Relaxed structures from a DFT study of these cases:
- trichloro(cyclopentadienyl)hafnium adsorbed on a full inhibitor layer of acetic acid (bound by AcOH + OH* → C2H3O2* + H2O; 3.4 per nm²) on amorphous SiO2 with 4.1 OH per nm²
- the reaction [C2H3O2]* + HfCpCl3 → Cl* + [C2H3O2]Hf(C5H5)Cl2 (HfCpCl3 = trichloro(cyclopentadienyl)hafnium) at a full inhibitor layer of acetic acid (bound by AcOH + OH* → C2H3O2* + H2O; 3.4 per nm²) on amorphous SiO2 with 4.1 OH per nm²
- the reaction O-H* + HfCpCl3 → O-Hf(C5H5)Cl2* + HCl (HfCpCl3 = trichloro(cyclopentadienyl)hafnium) at a full inhibitor layer of acetic acid (bound by AcOH + OH* → C2H3O2* + H2O; 3.4 per nm²) on amorphous SiO2 with 4.1 OH per nm²
- the reaction O-H* + HfCpCl3 → O-HfCl3* + CpH (HfCpCl3 = trichloro(cyclopentadienyl)hafnium) at a full inhibitor layer of acetic acid (bound by AcOH + OH* → C2H3O2* + H2O; 3.4 per nm²) on amorphous SiO2 with 4.1 OH per nm²
- trichloro(cyclopentadienyl)hafnium adsorbed on a full inhibitor layer of acetic acid (bound by AcOH + OH* → C2H3O2* + H2O; 3.4 per nm²), less one molecule per cell, on amorphous SiO2 with 4.1 OH per nm²
- the reaction O-H* + HfCpCl3 → O-Hf(C5H5)Cl2* + HCl (HfCpCl3 = trichloro(cyclopentadienyl)hafnium) at a full inhibitor layer of acetic acid (bound by AcOH + OH* → C2H3O2* + H2O; 3.4 per nm²), less one molecule per cell, on amorphous SiO2 with 4.1 OH per nm²
- the reaction [C2H3O2]* + HfCpCl3 → Cl* + [C2H3O2]Hf(C5H5)Cl2 (HfCpCl3 = trichloro(cyclopentadienyl)hafnium) at a full inhibitor layer of acetic acid (bound by AcOH + OH* → C2H3O2* + H2O; 3.4 per nm²), less one molecule per cell, on amorphous SiO2 with 4.1 OH per nm²
- the reaction O-H* + HfCpCl3 → O-HfCl3* + CpH (HfCpCl3 = trichloro(cyclopentadienyl)hafnium) at a full inhibitor layer of acetic acid (bound by AcOH + OH* → C2H3O2* + H2O; 3.4 per nm²), less one molecule per cell, on amorphous SiO2 with 4.1 OH per nm²

They can include metastable forms and reference structures, such as a clean host or a free molecule. Learned potentials proposed many of the starting structures, and made any amorphous part.

A slab (C13Cl3H25HfO64Si29), relaxed in r2SCAN+rVV10 with the first 34 atoms held:
135
Lattice="12.0481 0 0 -0.1842 12.0409 0 0 0 27.5" pbc="T T F"
H 6.495 8.504 6
H 1.397 2.37 6.221
H 5.891 4.253 6.189
H 11.44 11.547 6.235
O 0.269 11.591 6.618
O 0.771 2.226 6.933
O 8.161 3.645 7.092
H 10.633 4.226 7.212
Si 6.606 3.958 7.436
Si 6.571 8.685 7.449
Si 0.771 0.764 7.654
O 7.192 10.182 7.743
H 2.94 4.14 7.884
Si 9.444 3.98 8.027
O 5.941 2.668 8.148
O 7.549 7.546 8.092
O 5.076 8.57 8.086
O 2.237 0.405 8.21
O 6.488 5.182 8.481
O 9.145 0.083 8.704
O 11.695 0.874 8.784
O 9.067 5.368 8.81
O 3.884 10.753 8.875
O 9.703 2.679 8.951
Si 7.654 6.183 8.968
Si 7.948 10.878 9
Si 3.326 0.06 9.347
Si 10.2 1.178 9.301
Si 4.285 9.267 9.312
O 8.806 9.659 9.647
O 2.968 8.441 9.835
O 6.863 11.426 10.101
O 5.329 9.28 10.562
O 2.308 11.819 10.685
Si 2.997 4.299 9.327
O 3.006 5.893 9.475
O 4.473 1.162 9.662
Si 5.35 2.522 9.655
O 4.365 3.745 9.988
O 1.782 3.581 10.124
O 7.318 6.459 10.525
Si 2.846 7.026 10.586
O 6.537 2.662 10.761
O 10.347 1.104 10.905
Si 9.206 9.489 11.215
O 1.418 6.786 11.312
O 10.69 10.025 11.475
O 11.74 3.293 11.58
O 4.136 7.043 11.59
Si 1.312 3.321 11.658
O 9.012 7.977 11.744
Si 7.108 11.489 11.712
O 9.05 3.181 11.754
Si 10.464 2.369 11.926
Si 4.971 8.411 11.926
Si 7.603 2.471 11.956
Si 7.671 7.094 11.96
Si 2.013 0.296 12.134
O 7.903 0.891 12.05
O 8.195 10.382 12.093
O 1.959 1.925 12.2
O 0.345 11.789 12.38
O 6.407 7.957 12.528
O 1.782 4.573 12.6
Si 1.25 6.106 12.791
Si 11.421 10.588 12.802
O 5.887 11.271 12.756
O 4.002 9.266 12.893
O 7.981 5.943 13.05
O 2.795 11.655 13.238
O 0.184 9.304 13.347
O 10.736 1.806 13.406
O 7.059 2.869 13.442
O 11.788 6.059 13.405
O 1.987 7.239 13.71
O 10.368 11.236 13.871
Si 3.357 10.31 13.958
H 5.722 4.883 14.072
Si 1.153 8.486 14.363
Si 5.888 11.386 14.396
Si 10.256 0.686 14.466
O 9.259 4.193 14.528
Si 8.634 5.669 14.49
H 4.863 6.351 14.586
O 8.689 1.031 14.738
Si 7.348 1.922 14.74
O 6.119 0.891 14.815
C 5.266 5.388 14.92
Si 11.352 6.481 14.925
O 9.758 6.768 14.886
O 2.223 9.581 14.852
O 7.148 10.478 14.951
O 4.525 10.769 14.959
H 4.428 4.818 15.323
H 9.547 3.84 15.394
O 0.125 7.792 15.421
O 1.647 4.94 15.466
O 7.517 5.864 15.699
H 9.391 9.491 15.74
O 11.053 0.777 15.866
O 11.545 5.243 16.006
C 6.245 5.678 15.994
O 7.261 2.813 16.125
C 0.698 4.611 16.137
C 7.605 10.537 16.234
H 8.132 8.499 16.444
H 10.715 1.437 16.484
C 8.616 9.476 16.507
H 0.726 2.556 16.556
Cl 4.106 8.041 16.823
O 9.344 2.94 16.94
O 7.214 11.365 17.018
C 8.149 2.814 17.141
C 0.676 3.493 17.117
O 5.945 5.81 17.177
H 9.049 9.615 17.493
H 11.826 3.509 17.728
H 1.572 3.55 17.732
Cl 4.065 3.895 18.356
H 7.138 1.639 18.54
C 7.518 2.662 18.472
H 6.648 3.317 18.545
Hf 4.195 6.307 18.479
Cl 1.82 6.411 18.717
H 8.241 2.849 19.26
H 7.168 6.954 19.31
H 5.486 9.039 19.359
C 6.212 6.983 19.808
C 5.324 8.083 19.83
C 5.602 5.91 20.496
C 4.162 7.688 20.53
H 6.014 4.922 20.63
H 3.279 8.288 20.683
C 4.332 6.344 20.942
H 3.601 5.744 21.461

A slab (C13Cl3H25HfO64Si29), relaxed in r2SCAN+rVV10 with the first 34 atoms held:
135
Lattice="12.0481 0 0 -0.1842 12.0409 0 0 0 27.5" pbc="T T F"
H 6.495 8.504 6
H 1.397 2.37 6.221
H 5.891 4.253 6.189
H 11.44 11.547 6.235
O 0.269 11.591 6.618
O 0.771 2.226 6.933
O 8.161 3.645 7.092
H 10.633 4.226 7.212
Si 6.606 3.958 7.436
Si 6.571 8.685 7.449
Si 0.771 0.764 7.654
O 7.192 10.182 7.743
H 2.94 4.14 7.884
Si 9.444 3.98 8.027
O 5.941 2.668 8.148
O 7.549 7.546 8.092
O 5.076 8.57 8.086
O 2.237 0.405 8.21
O 6.488 5.182 8.481
O 9.145 0.083 8.704
O 11.695 0.874 8.784
O 9.067 5.368 8.81
O 3.884 10.753 8.875
O 9.703 2.679 8.951
Si 7.654 6.183 8.968
Si 7.948 10.878 9
Si 3.326 0.06 9.347
Si 10.2 1.178 9.301
Si 4.285 9.267 9.312
O 8.806 9.659 9.647
O 2.968 8.441 9.835
O 6.863 11.426 10.101
O 5.329 9.28 10.562
O 2.308 11.819 10.685
Si 3.011 4.296 9.328
O 3.017 5.892 9.463
O 4.472 1.162 9.661
Si 5.358 2.516 9.66
O 4.379 3.746 9.992
O 1.799 3.577 10.13
O 7.306 6.465 10.515
Si 2.846 7.021 10.576
O 6.542 2.63 10.773
O 10.346 1.108 10.906
Si 9.189 9.487 11.221
O 1.408 6.77 11.284
O 10.663 10.038 11.506
O 11.747 3.284 11.566
O 4.132 7.035 11.585
Si 1.319 3.312 11.66
O 9.015 7.971 11.74
Si 7.1 11.499 11.708
O 9.046 3.182 11.762
Si 10.463 2.375 11.926
Si 4.974 8.398 11.923
Si 7.607 2.457 11.977
Si 7.676 7.082 11.952
Si 2.002 0.288 12.135
O 7.935 0.878 12.071
O 8.149 10.355 12.094
O 1.974 1.92 12.208
O 0.315 11.824 12.363
O 6.41 7.943 12.525
O 1.77 4.571 12.607
O 5.842 11.334 12.723
Si 1.222 6.101 12.764
Si 11.387 10.638 12.822
O 4.007 9.254 12.891
O 7.996 5.915 13.011
O 2.745 11.605 13.253
O 10.733 1.845 13.417
O 11.76 6.047 13.377
O 0.178 9.378 13.394
O 7.048 2.843 13.456
O 1.945 7.247 13.677
H 5.396 5.31 13.854
O 10.324 11.296 13.872
Si 3.349 10.274 13.967
Si 1.127 8.487 14.36
Si 5.86 11.41 14.359
Si 10.264 0.754 14.505
Si 8.558 5.676 14.503
O 9.187 4.198 14.594
H 4.124 6.203 14.748
O 8.706 1.09 14.847
Si 7.346 1.966 14.803
C 5.066 5.667 14.832
O 7.169 10.464 14.792
O 6.16 0.87 14.874
Si 11.311 6.462 14.894
O 9.726 6.755 14.87
O 2.259 9.507 14.891
O 4.529 10.758 14.949
H 9.277 9.275 15.253
C 6.114 6.533 15.439
O 0.092 7.774 15.399
H 9.468 3.887 15.481
H 4.932 4.779 15.456
O 1.642 5 15.529
O 7.339 5.914 15.566
O 11.145 0.912 15.843
O 5.961 7.648 15.857
O 11.515 5.243 15.993
C 7.606 10.327 16.027
O 7.094 2.885 16.138
C 0.687 4.67 16.192
C 8.756 9.417 16.194
H 8.355 8.45 16.511
H 10.694 0.755 16.688
H 0.16 2.743 16.827
O 7.042 10.932 16.939
H 9.421 9.798 16.967
O 9.086 3.311 17.087
C 7.876 3.297 17.161
C 0.66 3.622 17.244
H 1.672 3.357 17.534
H 6.541 4.664 18.032
H 0.069 3.95 18.097
H 6.278 8.573 18.072
C 7.08 3.759 18.328
Cl 5.182 0.456 18.36
Cl 9.332 12.007 18.482
H 6.34 3.007 18.6
C 6.5 9.021 19.029
Hf 7.021 11.473 19.103
H 7.735 3.972 19.166
H 8.717 8.822 19.196
C 7.781 9.156 19.618
H 4.499 9.712 19.711
C 5.557 9.621 19.896
Cl 7.435 1.116 20.783
C 7.629 9.837 20.847
C 6.253 10.126 21.018
H 8.425 10.132 21.514
H 5.822 10.672 21.841

A slab (C8H20O64Si29), relaxed in r2SCAN+rVV10 with the first 34 atoms held:
121
Lattice="12.0481 0 0 -0.1842 12.0409 0 0 0 27.5" pbc="T T F"
H 6.495 8.504 6
H 1.397 2.37 6.221
H 5.891 4.253 6.189
H 11.44 11.547 6.235
O 0.269 11.591 6.618
O 0.771 2.226 6.933
O 8.161 3.645 7.092
H 10.633 4.226 7.212
Si 6.606 3.958 7.436
Si 6.571 8.685 7.449
Si 0.771 0.764 7.654
O 7.192 10.182 7.743
H 2.94 4.14 7.884
Si 9.444 3.98 8.027
O 5.941 2.668 8.148
O 7.549 7.546 8.092
O 5.076 8.57 8.086
O 2.237 0.405 8.21
O 6.488 5.182 8.481
O 9.145 0.083 8.704
O 11.695 0.874 8.784
O 9.067 5.368 8.81
O 3.884 10.753 8.875
O 9.703 2.679 8.951
Si 7.654 6.183 8.968
Si 7.948 10.878 9
Si 3.326 0.06 9.347
Si 10.2 1.178 9.301
Si 4.285 9.267 9.312
O 8.806 9.659 9.647
O 2.968 8.441 9.835
O 6.863 11.426 10.101
O 5.329 9.28 10.562
O 2.308 11.819 10.685
Si 3.003 4.297 9.326
O 3.011 5.892 9.466
O 4.472 1.164 9.663
Si 5.352 2.522 9.656
O 4.369 3.746 9.989
O 1.792 3.581 10.132
O 7.312 6.463 10.517
Si 2.847 7.023 10.577
O 6.54 2.664 10.759
O 10.339 1.101 10.906
Si 9.198 9.494 11.219
O 1.407 6.775 11.284
O 10.68 10.026 11.502
O 11.743 3.277 11.571
O 4.13 7.039 11.588
Si 1.314 3.31 11.66
O 9.013 7.98 11.738
Si 7.099 11.496 11.713
O 9.049 3.184 11.761
Si 10.459 2.367 11.925
Si 4.974 8.403 11.926
Si 7.598 2.477 11.964
Si 7.677 7.09 11.95
Si 2.006 0.287 12.135
O 7.897 0.896 12.052
O 8.185 10.385 12.095
O 1.972 1.92 12.211
O 0.322 11.816 12.358
O 6.41 7.946 12.52
O 1.755 4.569 12.612
O 5.868 11.285 12.746
Si 1.217 6.104 12.761
Si 11.409 10.62 12.816
O 4.003 9.255 12.892
O 8.004 5.927 13.014
O 2.745 11.607 13.256
O 10.731 1.827 13.414
O 7.046 2.884 13.441
O 11.752 6.063 13.375
O 0.199 9.359 13.382
O 1.952 7.234 13.684
H 5.396 5.262 13.78
O 10.371 11.272 13.894
Si 3.359 10.28 13.972
Si 1.143 8.481 14.363
Si 5.883 11.397 14.389
Si 10.23 0.722 14.481
Si 8.542 5.696 14.513
O 9.17 4.208 14.613
O 8.662 1.057 14.732
Si 7.322 1.946 14.749
H 4.085 6.046 14.713
O 6.096 0.904 14.808
C 5.058 5.565 14.774
Si 11.306 6.479 14.89
O 9.719 6.759 14.902
O 2.264 9.508 14.895
O 7.159 10.506 14.918
O 4.523 10.771 14.96
H 9.689 3.995 15.399
H 4.99 4.653 15.371
C 6.058 6.486 15.388
O 0.104 7.769 15.406
O 1.648 5.03 15.531
O 7.308 5.905 15.556
H 9.387 9.503 15.678
O 5.86 7.599 15.774
O 10.984 0.863 15.903
O 11.507 5.215 15.96
O 7.159 2.837 16.128
C 0.684 4.652 16.15
C 7.613 10.552 16.206
H 8.128 8.533 16.427
H 10.486 1.413 16.526
C 8.633 9.5 16.465
H 0.463 2.613 16.597
O 7.203 11.363 16.997
O 9.191 2.834 17.097
C 7.997 3.056 17.149
C 0.673 3.539 17.139
H 9.088 9.652 17.44
H 1.656 3.448 17.592
H 11.944 3.673 17.888
H 6.86 4.595 18.036
C 7.297 3.638 18.329
H 6.478 2.982 18.625
H 7.992 3.779 19.15

A slab (C8H20O64Si29), relaxed in r2SCAN+rVV10 with the first 34 atoms held:
121
Lattice="12.0481 0 0 -0.1842 12.0409 0 0 0 27.5" pbc="T T F"
H 6.495 8.504 6
H 1.397 2.37 6.221
H 5.891 4.253 6.189
H 11.44 11.547 6.235
O 0.269 11.591 6.618
O 0.771 2.226 6.933
O 8.161 3.645 7.092
H 10.633 4.226 7.212
Si 6.606 3.958 7.436
Si 6.571 8.685 7.449
Si 0.771 0.764 7.654
O 7.192 10.182 7.743
H 2.94 4.14 7.884
Si 9.444 3.98 8.027
O 5.941 2.668 8.148
O 7.549 7.546 8.092
O 5.076 8.57 8.086
O 2.237 0.405 8.21
O 6.488 5.182 8.481
O 9.145 0.083 8.704
O 11.695 0.874 8.784
O 9.067 5.368 8.81
O 3.884 10.753 8.875
O 9.703 2.679 8.951
Si 7.654 6.183 8.968
Si 7.948 10.878 9
Si 3.326 0.06 9.347
Si 10.2 1.178 9.301
Si 4.285 9.267 9.312
O 8.806 9.659 9.647
O 2.968 8.441 9.835
O 6.863 11.426 10.101
O 5.329 9.28 10.562
O 2.308 11.819 10.685
Si 3.01 4.296 9.326
O 3.031 5.892 9.449
O 4.47 1.161 9.657
Si 5.353 2.515 9.655
O 4.374 3.742 9.99
O 1.797 3.602 10.145
O 7.313 6.453 10.524
Si 2.862 7.018 10.561
O 6.532 2.629 10.766
O 10.322 1.096 10.905
O 1.41 6.791 11.246
Si 9.198 9.48 11.22
O 11.719 3.278 11.524
O 10.673 10.02 11.52
O 4.138 7.028 11.577
O 9.022 3.179 11.745
Si 1.285 3.312 11.659
O 9.01 7.965 11.737
Si 7.099 11.476 11.713
Si 10.438 2.375 11.909
Si 4.973 8.399 11.917
Si 7.587 2.452 11.974
Si 7.673 7.077 11.964
Si 1.991 0.285 12.135
O 7.892 0.871 12.089
O 8.178 10.363 12.093
O 1.949 1.922 12.206
O 0.308 11.814 12.36
O 6.405 7.947 12.523
O 1.682 4.581 12.627
Si 1.159 6.126 12.704
O 5.862 11.23 12.732
Si 11.382 10.634 12.839
O 3.978 9.231 12.88
O 7.988 5.933 13.051
O 11.675 6.167 13.258
O 2.732 11.596 13.254
O 10.711 1.863 13.397
O 7.036 2.851 13.449
O 0.177 9.373 13.411
O 1.908 7.184 13.7
O 10.333 11.303 13.896
Si 3.342 10.263 13.959
H 5.615 4.784 14.084
H 5.062 6.437 14.3
Si 1.116 8.464 14.366
Si 5.893 11.339 14.374
Si 10.289 0.774 14.51
Si 8.51 5.698 14.559
O 9.09 4.204 14.69
O 6.144 0.839 14.781
Si 7.328 1.927 14.768
C 5.184 5.478 14.808
Si 11.295 6.453 14.824
O 8.727 1.125 14.854
O 9.716 6.737 14.933
O 2.264 9.469 14.886
O 7.167 10.443 14.914
O 4.526 10.721 14.943
H 4.217 5.117 15.146
O 0.08 7.738 15.4
H 9.205 3.879 15.619
O 11.773 5.09 15.598
O 7.372 6.045 15.678
H 9.468 9.65 15.738
O 11.209 0.862 15.816
C 6.092 5.655 15.981
O 7.037 2.813 16.119
H 11.426 1.723 16.213
C 7.587 10.519 16.216
H 8.299 8.541 16.429
C 8.691 9.559 16.496
C 11.665 4.546 16.836
O 11.905 3.378 16.989
O 7.084 11.279 17.001
O 5.781 5.531 17.13
C 7.765 3.003 17.238
O 8.922 3.368 17.185
H 9.092 9.738 17.489
H 10.234 5.848 17.702
C 11.245 5.491 17.915
H 11.906 6.359 17.934
H 6.657 1.714 18.475
C 6.997 2.752 18.481
H 6.115 3.393 18.477
H 11.248 4.983 18.874
H 7.613 2.951 19.352

A slab (C13Cl3H25HfO64Si29), relaxed in r2SCAN+rVV10 with the first 34 atoms held:
135
Lattice="12.0481 0 0 -0.1842 12.0409 0 0 0 27.5" pbc="T T F"
H 6.495 8.504 6
H 1.397 2.37 6.221
H 5.891 4.253 6.189
H 11.44 11.547 6.235
O 0.269 11.591 6.618
O 0.771 2.226 6.933
O 8.161 3.645 7.092
H 10.633 4.226 7.212
Si 6.606 3.958 7.436
Si 6.571 8.685 7.449
Si 0.771 0.764 7.654
O 7.192 10.182 7.743
H 2.94 4.14 7.884
Si 9.444 3.98 8.027
O 5.941 2.668 8.148
O 7.549 7.546 8.092
O 5.076 8.57 8.086
O 2.237 0.405 8.21
O 6.488 5.182 8.481
O 9.145 0.083 8.704
O 11.695 0.874 8.784
O 9.067 5.368 8.81
O 3.884 10.753 8.875
O 9.703 2.679 8.951
Si 7.654 6.183 8.968
Si 7.948 10.878 9
Si 3.326 0.06 9.347
Si 10.2 1.178 9.301
Si 4.285 9.267 9.312
O 8.806 9.659 9.647
O 2.968 8.441 9.835
O 6.863 11.426 10.101
O 5.329 9.28 10.562
O 2.308 11.819 10.685
Si 3.005 4.293 9.325
O 3.038 5.89 9.436
O 4.472 1.159 9.657
Si 5.349 2.515 9.651
O 4.367 3.738 9.991
O 1.79 3.603 10.146
O 7.315 6.453 10.523
Si 2.865 7.013 10.55
O 6.535 2.638 10.751
O 10.315 1.093 10.906
O 1.406 6.784 11.217
Si 9.193 9.489 11.227
O 11.715 3.262 11.531
O 4.14 7.019 11.568
O 10.658 10.039 11.557
Si 1.282 3.303 11.66
O 9.009 7.97 11.741
Si 7.093 11.485 11.711
O 9.017 3.183 11.75
Si 10.429 2.368 11.916
Si 4.975 8.389 11.911
Si 7.578 2.462 11.964
Si 7.676 7.076 11.962
Si 1.993 0.277 12.141
O 7.884 0.881 12.083
O 8.161 10.363 12.097
O 1.952 1.916 12.205
O 0.308 11.815 12.383
O 6.406 7.939 12.524
O 1.664 4.582 12.621
Si 1.14 6.127 12.672
O 5.85 11.254 12.727
O 3.991 9.226 12.87
Si 11.37 10.65 12.881
O 7.993 5.923 13.042
O 11.641 6.181 13.195
O 2.734 11.574 13.251
O 10.683 1.866 13.412
O 6.995 2.868 13.427
O 0.15 9.379 13.455
O 1.878 7.176 13.678
O 10.327 11.337 13.934
H 5.599 4.847 14.037
Si 3.341 10.242 13.958
H 4.968 6.456 14.353
Si 1.104 8.455 14.379
Si 5.857 11.371 14.361
Si 10.224 0.806 14.537
Si 8.493 5.668 14.552
Si 7.268 1.949 14.75
O 9.068 4.17 14.676
O 6.076 0.867 14.78
O 8.642 1.111 14.818
C 5.15 5.478 14.805
Si 11.285 6.434 14.767
O 9.712 6.688 14.945
O 2.296 9.412 14.872
O 7.165 10.492 14.902
O 4.529 10.698 14.942
H 4.208 5.053 15.14
O 0.078 7.678 15.395
O 11.799 5.022 15.464
H 9.192 3.842 15.6
O 7.353 6.025 15.661
O 10.992 1.052 15.904
C 6.068 5.648 15.972
H 9.553 9.95 15.96
O 7.005 2.837 16.107
H 8.444 8.608 16.176
C 7.53 10.518 16.193
C 8.668 9.621 16.513
Cl 2.567 1.472 16.643
O 0.145 3.299 16.741
C 11.833 4.457 16.664
Cl 0.324 10.72 16.848
O 6.947 11.24 16.985
O 5.763 5.533 17.123
C 7.731 3.004 17.228
O 8.9 3.341 17.179
Hf 0.323 1.047 17.302
H 8.876 9.635 17.579
H 10.371 5.581 17.699
C 11.427 5.32 17.811
H -0.049 6.25 17.789
H 6.556 1.752 18.452
C 6.954 2.769 18.468
H 6.103 3.452 18.47
H 7.202 11.13 18.604
H 11.569 4.811 18.758
H 10.453 2.801 18.98
H 9.962 0.181 19.112
C 11.18 2.043 19.229
C 10.919 0.655 19.278
H 7.574 2.922 19.346
C 0.509 2.237 19.502
H 1.039 3.178 19.504
C -0.099 12.038 19.588
C 1.094 0.973 19.73
H 0.037 10.974 19.671
H 2.138 0.784 19.925
Cl 7.396 11.093 19.917

A slab (C13Cl2H24HfO64Si29), relaxed in r2SCAN+rVV10 with the first 34 atoms held:
133
Lattice="12.0481 0 0 -0.1842 12.0409 0 0 0 27.5" pbc="T T F"
H 6.495 8.504 6
H 1.397 2.37 6.221
H 5.891 4.253 6.189
H 11.44 11.547 6.235
O 0.269 11.591 6.618
O 0.771 2.226 6.933
O 8.161 3.645 7.092
H 10.633 4.226 7.212
Si 6.606 3.958 7.436
Si 6.571 8.685 7.449
Si 0.771 0.764 7.654
O 7.192 10.182 7.743
H 2.94 4.14 7.884
Si 9.444 3.98 8.027
O 5.941 2.668 8.148
O 7.549 7.546 8.092
O 5.076 8.57 8.086
O 2.237 0.405 8.21
O 6.488 5.182 8.481
O 9.145 0.083 8.704
O 11.695 0.874 8.784
O 9.067 5.368 8.81
O 3.884 10.753 8.875
O 9.703 2.679 8.951
Si 7.654 6.183 8.968
Si 7.948 10.878 9
Si 3.326 0.06 9.347
Si 10.2 1.178 9.301
Si 4.285 9.267 9.312
O 8.806 9.659 9.647
O 2.968 8.441 9.835
O 6.863 11.426 10.101
O 5.329 9.28 10.562
O 2.308 11.819 10.685
Si 3.007 4.294 9.326
O 3.029 5.891 9.444
Si 5.349 2.517 9.65
O 4.47 1.161 9.658
O 4.369 3.742 9.991
O 1.795 3.598 10.145
O 7.317 6.454 10.523
Si 2.861 7.016 10.557
O 6.541 2.642 10.739
O 10.318 1.096 10.907
O 1.404 6.784 11.233
Si 9.2 9.491 11.225
O 11.719 3.27 11.524
O 4.137 7.023 11.573
O 10.667 10.036 11.556
Si 1.286 3.303 11.659
O 9.012 7.973 11.738
Si 7.095 11.484 11.713
O 9.021 3.185 11.75
Si 10.435 2.374 11.913
Si 4.977 8.392 11.913
Si 7.579 2.466 11.957
Si 7.679 7.081 11.96
Si 1.995 0.276 12.141
O 7.877 0.885 12.08
O 8.175 10.372 12.096
O 1.952 1.915 12.208
O 0.313 11.812 12.386
O 6.408 7.942 12.522
O 1.676 4.576 12.624
Si 1.149 6.12 12.689
O 5.864 11.233 12.738
O 3.992 9.228 12.873
Si 11.368 10.654 12.883
O 8 5.934 13.044
O 11.66 6.147 13.244
O 2.74 11.579 13.252
O 10.703 1.876 13.407
O 6.983 2.882 13.41
O 0.14 9.383 13.473
O 1.883 7.179 13.687
O 10.324 11.349 13.929
H 5.597 4.896 14.05
Si 3.35 10.248 13.96
H 4.932 6.485 14.4
Si 1.108 8.46 14.383
Si 5.876 11.363 14.375
Si 10.223 0.822 14.531
Si 8.491 5.701 14.56
Si 7.252 1.961 14.731
O 9.054 4.201 14.708
O 6.07 0.871 14.758
O 8.644 1.156 14.795
C 5.145 5.505 14.834
Si 11.287 6.443 14.803
O 9.715 6.72 14.946
O 2.298 9.419 14.87
O 4.533 10.705 14.948
O 7.165 10.509 14.952
H 4.219 5.054 15.178
O 0.089 7.691 15.413
H 9.13 3.882 15.64
O 11.757 5.048 15.57
O 7.35 6.081 15.661
H 9.553 9.772 15.776
O 10.991 1.051 15.898
C 6.077 5.682 15.988
O 6.952 2.863 16.069
C 7.661 10.629 16.216
H 8.347 8.624 16.333
C 8.735 9.632 16.486
C 11.68 4.534 16.789
O 11.936 3.355 16.938
Cl 0.638 10.96 16.926
O 7.261 11.464 16.988
O 5.792 5.555 17.144
C 7.623 3.035 17.219
O 8.774 3.431 17.219
Hf 0.11 1.153 17.477
Cl 2.387 1.9 17.496
H 9.101 9.748 17.503
H 10.215 5.677 17.787
H 11.827 6.399 17.811
C 11.282 5.457 17.891
H 6.513 1.674 18.369
C 6.818 2.722 18.422
H 5.909 3.326 18.397
H 9.243 0.542 18.453
C 10.178 0.772 18.946
H 11.456 4.993 18.857
H 10.161 2.984 19.049
H 10.915 10.805 19.219
C 10.669 2.06 19.266
H 7.386 2.915 19.327
C 10.97 11.873 19.349
C 0.197 0.536 19.912
C 11.944 1.914 19.862
H 0.548 2.713 20.181
H 1.118 0.098 20.265

A slab (C8H20O64Si29), relaxed in r2SCAN+rVV10 with the first 34 atoms held:
121
Lattice="12.0481 0 0 -0.1842 12.0409 0 0 0 27.5" pbc="T T F"
H 6.495 8.504 6
H 1.397 2.37 6.221
H 5.891 4.253 6.189
H 11.44 11.547 6.235
O 0.269 11.591 6.618
O 0.771 2.226 6.933
O 8.161 3.645 7.092
H 10.633 4.226 7.212
Si 6.606 3.958 7.436
Si 6.571 8.685 7.449
Si 0.771 0.764 7.654
O 7.192 10.182 7.743
H 2.94 4.14 7.884
Si 9.444 3.98 8.027
O 5.941 2.668 8.148
O 7.549 7.546 8.092
O 5.076 8.57 8.086
O 2.237 0.405 8.21
O 6.488 5.182 8.481
O 9.145 0.083 8.704
O 11.695 0.874 8.784
O 9.067 5.368 8.81
O 3.884 10.753 8.875
O 9.703 2.679 8.951
Si 7.654 6.183 8.968
Si 7.948 10.878 9
Si 3.326 0.06 9.347
Si 10.2 1.178 9.301
Si 4.285 9.267 9.312
O 8.806 9.659 9.647
O 2.968 8.441 9.835
O 6.863 11.426 10.101
O 5.329 9.28 10.562
O 2.308 11.819 10.685
Si 3.015 4.297 9.33
O 3.027 5.894 9.465
O 4.47 1.163 9.657
Si 5.36 2.514 9.66
O 4.381 3.744 9.99
O 1.803 3.601 10.153
O 7.316 6.444 10.52
Si 2.859 7.023 10.574
O 6.534 2.625 10.781
O 10.343 1.098 10.901
Si 9.191 9.471 11.219
O 1.411 6.784 11.273
O 11.73 3.288 11.544
O 10.669 10.008 11.505
O 4.13 7.043 11.594
O 9.039 3.172 11.742
Si 1.296 3.309 11.668
O 9.018 7.953 11.732
Si 7.104 11.482 11.715
Si 10.455 2.367 11.918
Si 4.979 8.407 11.925
Si 7.607 2.445 11.977
Si 7.676 7.071 11.957
Si 1.987 0.28 12.133
O 7.931 0.867 12.066
O 8.158 10.342 12.099
O 1.95 1.915 12.21
O 0.306 11.801 12.341
O 6.42 7.956 12.492
O 1.716 4.569 12.644
Si 1.184 6.112 12.732
Si 11.399 10.605 12.817
O 5.869 11.3 12.753
O 4.008 9.258 12.894
O 7.974 5.924 13.042
O 11.722 6.1 13.34
O 2.723 11.596 13.252
O 10.749 1.817 13.389
O 0.218 9.344 13.357
O 7.072 2.824 13.467
O 1.936 7.176 13.722
H 5.731 4.957 13.855
O 10.355 11.245 13.89
Si 3.351 10.28 13.969
H 5.096 6.549 14.287
Si 1.134 8.467 14.36
Si 5.89 11.379 14.396
Si 10.326 0.718 14.498
O 9.263 4.179 14.487
Si 8.565 5.629 14.512
C 5.257 5.532 14.648
O 8.769 1.073 14.823
Si 7.405 1.922 14.793
O 6.195 0.858 14.882
H 4.297 5.094 14.908
Si 11.288 6.465 14.88
O 9.705 6.739 14.905
O 2.272 9.478 14.889
O 7.164 10.577 15.046
O 4.504 10.802 14.957
O 6.345 8.5 15.303
H 9.542 3.827 15.362
O 0.085 7.767 15.397
C 7.188 9.315 15.563
O 7.447 5.748 15.692
O 11.252 0.811 15.8
H 2.179 5.778 15.816
O 11.575 5.187 15.857
C 6.1 5.626 15.878
H 9.282 9.29 15.895
H 11.527 1.688 16.116
O 7.226 2.824 16.156
C 0.579 4.454 16.311
O 0.468 3.262 16.421
C 8.363 9.129 16.464
C 1.795 5.237 16.684
H 8.354 8.131 16.89
O 9.289 3.212 16.961
O 5.667 5.618 16.997
H 2.565 4.576 17.071
C 8.098 3.106 17.153
H 8.338 9.89 17.247
H 1.533 5.991 17.428
H 6.805 4.212 18.372
C 7.419 3.31 18.458
H 6.744 2.48 18.665
H 8.155 3.426 19.248
